Relaxed structures: P-4m2 InGaP2(100) [zincblende (110)] on I-42d ZnSiAs2(110)

2 cells of InGaP2(100) on 1 of ZnSiAs2(110), with [011] along [1-11]; the film is strained by −0.8% and −4.5% in the plane and +2.4% along its normal. The learned potential PET-MAD placed the film on the substrate, for up to three pairs of terminations. DFT then relaxed up to 6 Å on each side of the interface, with the rest of the substrate held and the rest of the film rigid, and the same atoms of each slab alone.

The interface (24 As, 12 Ga, 12 In, 24 P, 12 Si and 12 Zn atoms), relaxed in r2SCAN+rVV10:
96
Lattice="6.734 0 0 -2.0907 6.4012 0 0 0 60.48" pbc="T T F"
As 1.37 3.942 6.924
As 5.725 0.596 7.229
Zn -0.705 3.013 7.724
Si 1.563 6.024 7.746
As 2.271 0.794 9.22
Zn 2.264 3.272 9.168
Si -2.055 6.389 9.256
As 4.592 4.024 9.361
As 5.685 0.818 11.214
Zn 3.385 0.008 11.278
Si 5.686 3.183 11.275
As 1.19 3.961 11.291
Zn 0 0 13.238
Si 2.322 3.201 13.238
As 4.556 3.96 13.188
As 2.293 0.841 13.287
Si 3.367 0 15.215
Zn -1.045 3.201 15.215
As 1.248 4.041 15.165
As 5.602 0.76 15.264
As 2.235 0.76 17.142
Si 0 0 17.192
Zn 2.322 3.201 17.192
As 4.615 4.041 17.241
As 5.66 0.841 19.119
Zn 3.367 0 19.169
Si -1.045 3.201 19.169
As 1.189 3.96 19.218
Zn 0 0 21.145
Si 2.322 3.201 21.145
As 4.556 3.96 21.096
As 2.293 0.841 21.195
Si 3.367 0 23.123
Zn -1.045 3.201 23.123
As 1.248 4.041 23.073
As 5.602 0.76 23.172
As 2.233 0.763 25.038
Si 0.004 0.002 25.086
Zn 2.322 3.2 25.098
As 4.617 4.042 25.163
As 5.647 0.834 26.992
Zn 3.354 0.017 27.064
Si -1.028 3.19 27.082
As 1.201 3.976 27.127
Zn 0.016 0.046 29.001
Si 2.302 3.135 29.044
As 4.55 3.983 29.017
As 2.293 0.817 29.075
P 5.674 0.749 30.913
P 1.256 3.997 30.86
Ga 3.477 0.001 31.024
Ga -0.969 3.072 30.996
In 2.434 3.117 32.95
P 4.826 3.848 33.018
In -2.006 6.344 32.974
P 2.48 0.623 33.058
P 5.669 0.773 35.042
Ga -0.93 3.117 35.05
P 1.266 3.969 35.014
Ga 1.393 6.318 35.065
P 2.496 0.636 37.081
In 2.429 3.125 37.085
P 4.818 3.837 37.081
In -1.983 6.325 37.085
P 5.66 0.773 39.124
Ga -0.936 3.117 39.121
P 1.248 3.974 39.124
Ga 1.385 6.317 39.121
P 2.496 0.636 41.161
In 2.429 3.125 41.164
P 4.818 3.837 41.161
In -1.983 6.325 41.164
P 5.66 0.773 43.203
Ga -0.936 3.117 43.2
P 1.248 3.974 43.203
Ga 1.385 6.317 43.2
P 2.496 0.636 45.24
In 2.429 3.125 45.243
P 4.818 3.837 45.24
In -1.983 6.325 45.243
P 5.66 0.773 47.282
Ga -0.936 3.117 47.279
P 1.248 3.974 47.282
Ga 1.385 6.317 47.279
P 2.51 0.618 49.326
In 2.437 3.113 49.297
P 4.831 3.819 49.326
In -1.975 6.313 49.297
P 5.675 0.767 51.359
Ga -0.934 3.119 51.403
P 1.262 3.968 51.359
Ga 1.388 6.32 51.403
In 2.745 2.89 53.029
In -1.667 6.09 53.029
P 2.687 0.491 53.582
P 5.009 3.692 53.582

The strained slab of P-4m2 InGaP2(100) [zincblende (110)] alone (12 Ga, 12 In and 24 P atoms), relaxed in r2SCAN+rVV10:
48
Lattice="6.734 0 0 -2.0907 6.4012 0 0 0 36" pbc="T T F"
P 5.763 0.703 6.527
P 1.351 3.904 6.527
Ga -0.637 2.904 7.26
Ga 1.684 6.104 7.26
In 2.402 3.142 8.735
In -2.01 6.342 8.735
P 2.475 0.647 8.945
P 4.797 3.847 8.945
P 5.687 0.759 10.873
P 1.274 3.96 10.873
Ga -0.924 3.112 10.956
Ga 1.398 6.312 10.956
P 2.488 0.639 12.955
In 2.421 3.127 12.958
P 4.81 3.839 12.955
In -1.991 6.328 12.958
P 5.653 0.776 14.997
Ga -0.944 3.119 14.994
P 1.24 3.976 14.997
Ga 1.377 6.32 14.994
P 2.488 0.639 17.034
In 2.421 3.127 17.037
P 4.81 3.839 17.034
In -1.991 6.328 17.037
P 5.653 0.776 19.076
Ga -0.944 3.119 19.073
P 1.24 3.976 19.076
Ga 1.377 6.32 19.073
P 2.488 0.639 21.113
In 2.421 3.127 21.116
P 4.81 3.839 21.113
In -1.991 6.328 21.116
P 5.653 0.776 23.156
Ga -0.944 3.119 23.152
P 1.24 3.976 23.156
Ga 1.377 6.32 23.152
P 2.502 0.621 25.2
In 2.429 3.116 25.17
P 4.823 3.821 25.2
In -1.983 6.316 25.17
P 5.667 0.77 27.233
P 1.255 3.971 27.233
Ga -0.941 3.122 27.276
Ga 1.38 6.323 27.276
In 2.737 2.893 28.902
In -1.675 6.093 28.902
P 2.679 0.494 29.456
P 5.001 3.694 29.456

The interface (24 As, 12 Ga, 12 In, 24 P, 12 Si and 12 Zn atoms), relaxed in r2SCAN+rVV10:
96
Lattice="6.734 0 0 -2.0907 6.4012 0 0 0 60.48" pbc="T T F"
As 1.37 3.942 6.808
As 5.725 0.596 7.113
Zn -0.705 3.013 7.607
Si 1.563 6.024 7.63
As 2.271 0.794 9.103
Zn 2.264 3.272 9.051
Si -2.055 6.389 9.139
As 4.592 4.024 9.245
As 5.685 0.818 11.097
Zn 3.385 0.008 11.162
Si 5.686 3.183 11.159
As 1.19 3.961 11.175
Zn 0 0 13.121
Si 2.322 3.201 13.121
As 4.556 3.96 13.071
As 2.293 0.841 13.171
As 1.248 4.041 15.048
Si 3.367 0 15.098
As 5.602 0.76 15.148
Zn -1.045 3.201 15.098
As 2.235 0.76 17.025
Si 0 0 17.075
Zn 2.322 3.201 17.075
As 4.615 4.041 17.125
As 5.66 0.841 19.002
Zn 3.367 0 19.052
Si -1.045 3.201 19.052
As 1.189 3.96 19.102
Zn 0 0 21.029
Si 2.322 3.201 21.029
As 4.556 3.96 20.979
As 2.293 0.841 21.079
Si 3.367 0 23.006
Zn -1.045 3.201 23.006
As 1.248 4.041 22.956
As 5.602 0.76 23.056
As 2.223 0.774 24.9
Si 0 0.001 24.982
Zn 2.308 3.213 25.011
As 4.609 4.041 25.022
Zn 3.373 0.008 26.874
As 5.654 0.828 26.911
Si -1.037 3.184 26.929
As 1.183 3.98 27.063
As 2.285 0.817 28.838
As 4.516 3.993 28.81
Zn 0.016 0.05 28.966
Si 2.306 3.114 28.971
In -0.975 3.081 30.936
P 1.434 3.856 30.937
P 5.847 0.615 31.035
In 1.372 6.384 30.958
P 2.27 0.763 33.017
Ga 2.439 3.102 33.002
P 4.617 3.988 32.983
Ga -2.017 6.339 33.044
In -0.957 3.128 35.037
P 1.438 3.833 35.032
In 1.368 6.325 35.049
P 5.84 0.639 35.075
P 2.284 0.774 37.088
Ga 2.421 3.118 37.085
P 4.605 3.975 37.088
Ga -1.992 6.319 37.085
P 5.853 0.637 39.125
In -0.948 3.126 39.128
P 1.441 3.838 39.125
In 1.374 6.327 39.128
P 2.284 0.774 41.168
Ga 2.421 3.118 41.164
P 4.605 3.975 41.168
Ga -1.992 6.319 41.164
P 5.853 0.637 43.204
In -0.948 3.126 43.207
P 1.441 3.838 43.204
In 1.374 6.327 43.207
P 2.284 0.774 45.247
Ga 2.421 3.118 45.243
P 4.605 3.975 45.247
Ga -1.992 6.319 45.243
P 5.853 0.637 47.283
In -0.948 3.126 47.287
P 1.441 3.838 47.283
In 1.374 6.327 47.287
Ga 2.443 3.111 49.282
Ga -1.97 6.312 49.282
P 2.314 0.761 49.358
P 4.636 3.962 49.358
P 5.844 0.645 51.292
P 1.432 3.845 51.292
In -0.96 3.138 51.491
In 1.362 6.339 51.491
Ga 2.719 2.911 52.986
Ga -1.694 6.111 52.986
P 2.394 0.705 53.702
P 4.716 3.905 53.702

The strained slab of P-4m2 InGaP2(100) [zincblende (110)] alone (12 Ga, 12 In and 24 P atoms), relaxed in r2SCAN+rVV10:
48
Lattice="6.734 0 0 -2.0907 6.4012 0 0 0 36" pbc="T T F"
P 6.035 0.493 6.539
P 1.623 3.693 6.539
In -0.647 2.897 7.08
In 1.675 6.098 7.08
Ga 2.403 3.128 8.707
Ga -2.009 6.328 8.707
P 2.286 0.771 8.759
P 4.607 3.972 8.759
P 5.86 0.622 10.792
In -0.948 3.118 10.819
P 1.448 3.822 10.791
In 1.374 6.318 10.819
P 2.276 0.776 12.843
Ga 2.413 3.119 12.84
P 4.598 3.976 12.843
Ga -1.999 6.32 12.84
P 5.846 0.639 14.88
In -0.955 3.128 14.883
P 1.433 3.839 14.88
In 1.366 6.328 14.883
P 2.276 0.776 16.922
Ga 2.413 3.119 16.919
P 4.598 3.976 16.922
Ga -1.999 6.32 16.919
P 5.846 0.639 18.959
In -0.955 3.128 18.962
P 1.433 3.839 18.959
In 1.366 6.328 18.962
P 2.276 0.776 21.002
Ga 2.413 3.119 20.998
P 4.598 3.976 21.002
Ga -1.999 6.32 20.998
P 5.846 0.639 23.038
In -0.955 3.128 23.041
P 1.433 3.839 23.038
In 1.366 6.328 23.041
Ga 2.435 3.113 25.036
Ga -1.977 6.314 25.036
P 2.307 0.763 25.113
P 4.628 3.963 25.113
P 5.837 0.646 27.047
P 1.424 3.847 27.047
In -0.967 3.14 27.246
In 1.355 6.34 27.246
Ga 2.711 2.912 28.741
Ga -1.701 6.113 28.741
P 2.387 0.706 29.456
P 4.709 3.907 29.456
